Relaxed surfaces of RuGe (Pm-3m)

Miller indices refer to the conventional cell with roughly a = 3.0 Å. A slab's termination, or an adsorbate's site, needn't be the most stable one. Unless it was free, the lattice is the bulk crystal's, which may come from another functional.

A (110) slab (4 Ge and 4 Ru atoms), relaxed in RPBE:
8
Lattice="3.0532 0 0 0 4.3178 0 0 0 20.8968" pbc="T T F"
Ge 1.527 2.159 7.107
Ru 0 0 7.318
Ge 1.527 0 9.35
Ru 0 2.159 9.404
Ru 0 0 11.493
Ge 1.527 2.159 11.546
Ru 0 2.159 13.579
Ge 1.527 0 13.79

A (110) slab with H added as an adsorbate (16 Ge, 1 H and 16 Ru atoms), relaxed in RPBE with the first 16 atoms held:
33
Lattice="6.1064 4.3178 0 -6.1064 4.3178 0 0 0 20.8968" pbc="T T F"
Ge -1.527 2.159 5.857
Ge 1.527 2.159 5.857
Ge -1.527 6.477 5.857
Ge 1.527 6.477 5.857
Ru 0 0 6.068
Ru -3.053 4.318 6.068
Ru 0 4.318 6.068
Ru 3.053 4.318 6.068
Ge -4.58 4.318 8.1
Ge -1.527 4.318 8.1
Ge 1.527 4.318 8.1
Ge 4.58 4.318 8.1
Ru -3.053 2.159 8.154
Ru 0 2.159 8.154
Ru 3.053 2.159 8.154
Ru 0 6.477 8.154
Ru 0.002 0.041 10.245
Ru -3.051 4.321 10.236
Ru 0.002 4.271 10.245
Ru 3.055 4.32 10.236
Ge -1.553 2.158 10.288
Ge 1.555 2.158 10.289
Ge -1.524 6.477 10.283
Ge 1.526 6.477 10.283
Ru -3.033 6.485 12.321
Ru 0.001 6.47 12.29
Ru 3.035 6.484 12.321
Ru 0.002 2.151 12.392
Ge -4.595 4.321 12.533
Ge -1.508 4.314 12.536
Ge 1.511 4.314 12.536
Ge 4.597 4.322 12.533
H 0.003 2.156 14.014

A (110) slab with H added as an adsorbate (16 Ge, 1 H and 16 Ru atoms), relaxed in RPBE with the first 16 atoms held:
33
Lattice="6.1064 4.3178 0 -6.1064 4.3178 0 0 0 20.8968" pbc="T T F"
Ge -1.527 2.159 5.857
Ge 1.527 2.159 5.857
Ge -1.527 6.477 5.857
Ge 1.527 6.477 5.857
Ru 0 0 6.068
Ru -3.053 4.318 6.068
Ru 0 4.318 6.068
Ru 3.053 4.318 6.068
Ge -4.58 4.318 8.1
Ge -1.527 4.318 8.1
Ge 1.527 4.318 8.1
Ge 4.58 4.318 8.1
Ru -3.053 2.159 8.154
Ru 0 2.159 8.154
Ru 3.053 2.159 8.154
Ru 0 6.477 8.154
Ru 0.004 4.321 10.24
Ru 3.049 4.315 10.24
Ru 0.006 0.015 10.253
Ge -1.527 2.159 10.292
Ge 1.524 2.16 10.272
Ru -3.059 4.303 10.253
Ge -1.527 6.477 10.276
Ge 1.529 6.476 10.272
Ru 2.999 2.146 12.31
Ru 0.054 6.489 12.31
Ru -2.991 2.118 12.377
Ru -0.062 2.2 12.377
Ge 4.579 4.243 12.442
Ge -1.525 4.393 12.442
Ge -4.58 4.318 12.565
Ge 1.527 4.318 12.569
H -1.527 2.159 13.494
